Relaxed structures from a DFT study of these cases:
- a Ga dangling bond (backed by three N) with Ge in place of the Ga near the interface of SiO2 on the polar faces of GaN
- a Ga dangling bond (backed by three N) near the interface of SiO2 on the polar faces of GaN

They can include metastable forms and reference structures, such as a clean host or a free molecule. Learned potentials proposed many of the starting structures, and made any amorphous part.

A periodic cell (Ga78GeH5N75O73Si33), relaxed in HSE06:
265
Lattice="11.4786 0 0 -0.4415 11.4701 0 0.483 -0.349 25.1699" pbc="T T T"
N 2.307 8.862 0.446
N 8.46 7.218 0.513
N 4.595 11.128 0.617
N 9.383 4.197 0.708
N 3.225 5.745 0.724
N 0.121 6.494 0.727
N 5.413 8.024 0.699
N 6.249 4.892 0.752
N 10.712 9.578 0.832
N 1.892 0.474 0.855
N 10.313 1.202 0.915
N 7.198 1.938 0.908
N 1.011 3.481 0.857
N 7.72 10.365 0.856
N 4.112 2.733 0.974
Ga 4.075 9.361 1.226
Ga 8.014 5.447 1.269
Ga 1.883 7.075 1.271
Ga 10.256 7.749 1.259
Ga 7.2 8.559 1.331
Ga 1.031 10.102 1.321
Ga 6.759 0.126 1.396
Ga 3.72 0.896 1.363
Ga 8.977 2.446 1.444
Ga 2.765 4.007 1.441
Ga 11.124 4.752 1.369
Ga 4.999 6.214 1.377
Ga 0.564 1.715 1.504
Ga 5.88 3.198 1.531
Ga 9.456 10.902 1.499
N 10.25 7.786 3.247
N 4.092 9.328 3.225
N 3.678 0.9 3.34
N 11.146 4.734 3.325
N 8.059 5.507 3.259
N 4.986 6.266 3.316
N 1.898 7.057 3.252
N 7.19 8.545 3.283
N 1.022 10.08 3.283
N 6.752 0.131 3.353
N 0.583 1.688 3.424
N 8.951 2.449 3.395
N 5.867 3.202 3.444
N 2.766 3.988 3.373
N 9.418 10.855 3.421
Ga 3.216 5.781 3.949
Ga 0.119 6.533 3.904
Ga 8.507 7.271 3.939
Ga 5.414 8.059 3.925
Ga 2.348 8.826 3.931
Ga 10.742 9.55 3.949
Ga 1.91 0.386 3.968
Ga 10.288 1.18 4.026
Ga 7.19 1.911 4.013
Ga 4.083 2.69 4.006
Ga 0.999 3.484 4
Ga 9.374 4.252 3.966
Ga 6.315 5.008 3.982
Ga 7.636 10.324 3.973
Ga 4.543 11.089 3.964
N 1.895 0.386 5.92
N 7.174 1.921 5.948
N 0.997 3.469 5.931
N 9.371 4.252 5.917
N 6.304 5.01 5.929
N 3.229 5.769 5.893
N 0.126 6.528 5.875
N 8.507 7.282 5.902
N 5.426 8.055 5.897
N 2.351 8.835 5.891
N 10.748 9.56 5.901
N 7.636 10.328 5.927
N 4.545 11.095 5.927
N 10.286 1.169 5.972
N 4.077 2.7 5.955
Ga 8.94 2.458 6.536
Ga 11.149 4.739 6.532
Ga 1.905 7.044 6.497
Ga 10.273 7.794 6.539
Ga 9.415 10.823 6.543
Ga 6.756 0.133 6.566
Ga 3.651 0.899 6.554
Ga 0.595 1.677 6.564
Ga 5.858 3.223 6.554
Ga 2.75 4.002 6.556
Ga 8.053 5.515 6.591
Ga 4.982 6.277 6.572
Ga 7.189 8.551 6.569
Ga 4.112 9.315 6.572
Ga 1.017 10.084 6.573
N 1.928 7.048 8.419
N 6.766 0.139 8.522
N 3.644 0.904 8.505
N 0.608 1.668 8.52
N 8.923 2.456 8.463
N 5.845 3.231 8.501
N 2.717 4.016 8.497
N 11.144 4.72 8.477
N 4.984 6.274 8.536
N 10.269 7.795 8.495
N 7.201 8.556 8.534
N 4.128 9.314 8.547
N 1.018 10.09 8.548
N 9.436 10.81 8.492
N 8.031 5.511 8.555
Ga 10.269 1.173 9.008
Ga 0.172 6.523 9.009
Ga 7.165 1.949 9.125
Ga 4.049 2.733 9.056
Ga 9.374 4.223 9.124
Ga 2.332 8.787 9.142
Ga 4.546 11.133 9.118
Ga 1.909 0.393 9.221
Ga 0.977 3.459 9.18
Ga 6.261 4.987 9.236
Ga 3.203 5.785 9.178
Ga 8.516 7.284 9.195
Ga 5.463 8.026 9.2
Ga 10.75 9.544 9.201
Ga 7.675 10.341 9.162
N 10.234 1.185 10.884
N 3.986 2.766 10.94
N 0.267 6.528 10.88
N 7.125 1.959 11.073
N 9.36 4.21 11.062
N 3.194 5.797 11.103
N 2.372 8.775 11.085
N 7.743 10.37 11.108
N 4.533 11.151 11.1
N 0.897 3.426 11.202
N 6.212 4.96 11.249
N 8.521 7.272 11.173
N 5.488 8.053 11.22
N 10.793 9.489 11.239
N 1.932 0.403 11.277
Ga 4.126 9.338 11.455
Ga 11.109 4.844 11.597
Ga 6.798 0.16 11.689
Ga 3.747 1.05 11.723
Ga 0.436 1.57 11.691
Ga 8.924 2.417 11.653
Ga 5.719 3.121 11.716
Ga 10.363 7.599 11.659
Ga 9.54 10.909 11.667
Ga 2.712 4.002 11.778
Ga 8.02 5.453 11.762
Ga 7.275 8.622 11.876
Ga 1.1 10.026 11.908
Ga 4.908 6.273 11.952
Ge 1.886 6.988 12.022
O 10.641 6.039 13.055
O 10.959 0.334 13.17
O 4.873 2.051 13.196
H 2.728 3.932 13.307
O 6.645 -0.155 13.43
O 8.948 1.997 13.415
O 8.195 5.303 13.55
O 7.399 8.95 13.667
O 1.467 9.771 13.658
O 4.786 6.371 13.779
Si 9.824 0.931 14.237
Si 9.611 5.575 14.239
Si 7.072 10.367 14.387
O 8.498 11.126 14.724
Si 4.946 2.414 14.802
O 6.05 3.62 14.879
O 3.118 8.042 14.892
Si 2.371 9.473 14.941
O 10.143 4.249 14.966
O 3.549 10.599 14.968
Si 3.909 6.652 15.105
O 3.498 2.901 15.323
O 2.8 5.463 15.293
O 9.616 6.819 15.274
O 10.576 1.676 15.456
O 5.404 1.182 15.726
O 0.972 3.483 15.687
O 6.109 10.245 15.697
Si 10.884 3.196 15.934
Si 2.481 4.009 15.921
O 7.362 5.827 16.025
Si 4.736 11.063 15.972
Si 6.769 4.302 16.164
O 1.52 9.549 16.299
Si 8.511 6.927 16.435
O 4.761 6.761 16.523
O 7.895 3.287 16.706
O 8.182 8.503 16.664
O 10.492 9.849 16.855
O 5.616 4.432 17.298
O 10.338 3.334 17.47
O 2.62 4.117 17.502
Si 0.484 9.571 17.507
Si 9.015 9.632 17.49
O 4.248 10.788 17.487
O 8.108 10.956 17.683
Si 5.259 5.922 17.843
O 9.105 6.445 17.859
Si 8.81 3.191 18.047
O 0.522 8.148 18.301
O 0.899 10.775 18.526
O 6.592 6.417 18.674
O 8.561 1.806 18.82
Si 2.744 4.852 18.913
O 4.057 5.807 18.911
Si 4.881 -0.201 19.02
Si 8.009 0.301 18.991
O 9.373 9.186 19.01
O 8.346 4.348 19.091
Si 8.124 5.955 19.054
O 6.422 0.247 19.154
O 1.454 5.783 19.209
O 3.997 1.135 19.275
Si 0.985 7.282 19.593
O 2.906 3.633 19.939
O 4.025 10.026 20.001
Si 1.195 -0.158 20.053
O 2.262 8.026 20.239
O 1.653 1.379 20.274
Si 3.131 2.079 20.277
O 8.157 11.075 20.335
O 8.591 6.613 20.444
Si 9.433 10.095 20.356
O 10.699 11.085 20.482
O 11.222 7.123 20.643
Si 2.868 9.354 20.934
O 1.681 10.443 21.042
Si 9.759 7.355 21.287
O 9.473 8.94 21.469
O 3.963 2.181 21.654
O 5.348 0.043 22.354
O 3.244 8.914 22.458
Si 4.83 1.484 22.805
O 9.643 6.755 22.812
O 5.727 8.967 23.427
O 4.933 4.498 23.505
O 1.134 7.653 23.527
O 9.796 2.243 23.624
O 6.038 2.254 23.569
O 8.368 4.42 23.647
O 11.061 4.611 23.552
O 2.339 5.049 23.57
O 1.123 1.181 23.746
O 6.974 6.573 23.664
O 7.791 -0.242 23.825
O 4.276 6.925 23.819
O 8.32 8.643 23.838
Si 2.307 8.7 23.784
Ga 5.606 10.707 23.794
O 9.91 10.658 23.844
Ga 0.776 5.903 23.936
Si 8.528 7.058 23.942
O 1.679 10.206 23.877
O 3.696 1.058 23.953
Ga 6.608 4.011 23.968
Ga 10.857 0.898 24.11
Si 9.798 3.78 24.055
Si 3.785 5.394 24.098
Si 5.739 7.566 24.1
Si 2.322 0.284 24.266
Si 8.446 10.173 24.259
H 1.504 3.076 25.006
H 11.138 9.35 24.988
H 7.653 1.553 25.054
H 4.672 2.397 25.129
